Relaxed structures: F-43m CdS(110) on P-43m Cu3NbSe4(110)

2 cells of CdS(110) on 1 of Cu3NbSe4(110), with [001] along [001]; the film is strained by −4.1% and −4.1% in the plane and +4.6% along its normal. The learned potential PET-MAD placed the film on the substrate, for up to three pairs of terminations. DFT then relaxed up to 6 Å on each side of the interface, with the rest of the substrate held and the rest of the film rigid, and the same atoms of each slab alone.

The interface (22 Cd, 18 Cu, 6 Nb, 22 S and 24 Se atoms), relaxed in r2SCAN+rVV10:
92
Lattice="5.6223 0 0 0 7.9511 0 0 0 61.44" pbc="T T F"
Se 4.296 0.237 6.857
Cu 3.053 2.118 7.351
Se 1.396 5.998 8.828
Nb 2.812 7.944 8.826
Cu 0.006 0.035 8.874
Se 1.383 2.058 8.966
Se 4.225 3.978 10.842
Cu 2.759 5.951 10.823
Se 4.208 7.911 10.841
Cu 2.852 1.959 10.886
Se 1.397 1.975 12.838
Cu 0 3.976 12.838
Nb 2.811 3.976 12.838
Se 1.397 5.976 12.838
Se 4.226 0 14.813
Cu 2.811 1.988 14.826
Se 4.226 3.976 14.838
Cu 2.811 5.963 14.826
Cu 0 0 16.814
Nb 2.811 0 16.814
Se 1.397 2 16.814
Se 1.397 5.951 16.814
Se 4.226 0 18.814
Cu 2.811 1.988 18.801
Se 4.226 3.976 18.789
Cu 2.811 5.963 18.801
Se 1.397 1.975 20.789
Cu 0 3.976 20.789
Nb 2.811 3.976 20.789
Se 1.397 5.976 20.789
Se 4.226 0 22.764
Cu 2.811 1.988 22.777
Se 4.226 3.976 22.789
Cu 2.811 5.963 22.777
Cu 0 0 24.765
Nb 2.811 0 24.765
Se 1.397 2 24.765
Se 1.397 5.951 24.765
Cu 2.806 2 26.735
Se 4.243 3.973 26.711
Cu 2.84 5.95 26.744
Se 4.229 0.006 26.762
Se 1.432 2.009 28.715
Cu 0.047 3.992 28.678
Nb 2.853 3.952 28.733
Se 1.435 5.979 28.739
Se 4.283 4.027 30.715
Cu 2.565 5.66 30.811
S 1.806 2.169 32.564
S 1.632 6.208 32.714
Cd 0.294 4.091 32.88
Cd 0.375 0.336 33.2
Cd 2.832 2.22 34.83
S 4.467 4.129 34.934
Cd 2.917 6.079 34.874
S 4.351 0.19 35.003
Cd 0.105 0.171 37.112
S 1.634 2.158 37.066
Cd 0.1 4.141 37.109
S 1.631 6.13 37.063
S 4.415 0.165 39.247
Cd 2.887 2.152 39.248
S 4.415 4.141 39.247
Cd 2.887 6.128 39.248
Cd 0.076 0.164 41.415
S 1.604 2.153 41.414
Cd 0.076 4.14 41.415
S 1.604 6.128 41.414
S 4.415 0.165 43.582
Cd 2.887 2.152 43.583
S 4.415 4.141 43.582
Cd 2.887 6.128 43.583
Cd 0.076 0.164 45.75
S 1.604 2.153 45.749
Cd 0.076 4.14 45.75
S 1.604 6.128 45.749
S 4.415 0.165 47.916
Cd 2.887 2.152 47.917
S 4.415 4.141 47.916
Cd 2.887 6.128 47.917
Cd 0.126 0.172 50.027
Cd 0.126 4.148 50.027
S 1.654 2.161 50.119
S 1.654 6.137 50.119
S 4.412 0.184 52.158
S 4.412 4.16 52.158
Cd 2.886 2.172 52.367
Cd 2.886 6.147 52.367
Cd 0.514 0.187 53.907
Cd 0.514 4.163 53.907
S 1.755 2.174 54.595
S 1.755 6.15 54.595

The strained slab of F-43m CdS(110) alone (22 Cd and 22 S atoms), relaxed in r2SCAN+rVV10:
44
Lattice="5.6223 0 0 0 7.9511 0 0 0 35.84" pbc="T T F"
S 1.748 2.162 6.908
S 1.748 6.137 6.907
Cd 0.507 0.175 7.595
Cd 0.507 4.15 7.595
Cd 2.879 2.159 9.136
Cd 2.879 6.134 9.135
S 4.405 0.172 9.345
S 4.405 4.147 9.344
S 1.648 2.148 11.385
S 1.649 6.124 11.385
Cd 0.121 0.159 11.475
Cd 0.121 4.135 11.474
S 4.41 0.152 13.586
Cd 2.881 2.139 13.587
S 4.41 4.128 13.586
Cd 2.881 6.114 13.587
Cd 0.07 0.151 15.754
S 1.598 2.14 15.753
Cd 0.07 4.127 15.754
S 1.598 6.115 15.753
S 4.41 0.152 17.92
Cd 2.881 2.139 17.921
S 4.41 4.128 17.92
Cd 2.881 6.114 17.921
Cd 0.07 0.151 20.088
S 1.598 2.14 20.087
Cd 0.07 4.127 20.088
S 1.598 6.115 20.087
S 4.41 0.152 22.254
Cd 2.881 2.139 22.255
S 4.41 4.128 22.254
Cd 2.881 6.114 22.255
Cd 0.12 0.159 24.365
Cd 0.12 4.134 24.365
S 1.648 2.148 24.457
S 1.648 6.124 24.457
S 4.406 0.171 26.496
S 4.406 4.147 26.496
Cd 2.88 2.158 26.705
Cd 2.88 6.134 26.705
Cd 0.508 0.174 28.245
Cd 0.508 4.149 28.245
S 1.749 2.161 28.933
S 1.749 6.137 28.933
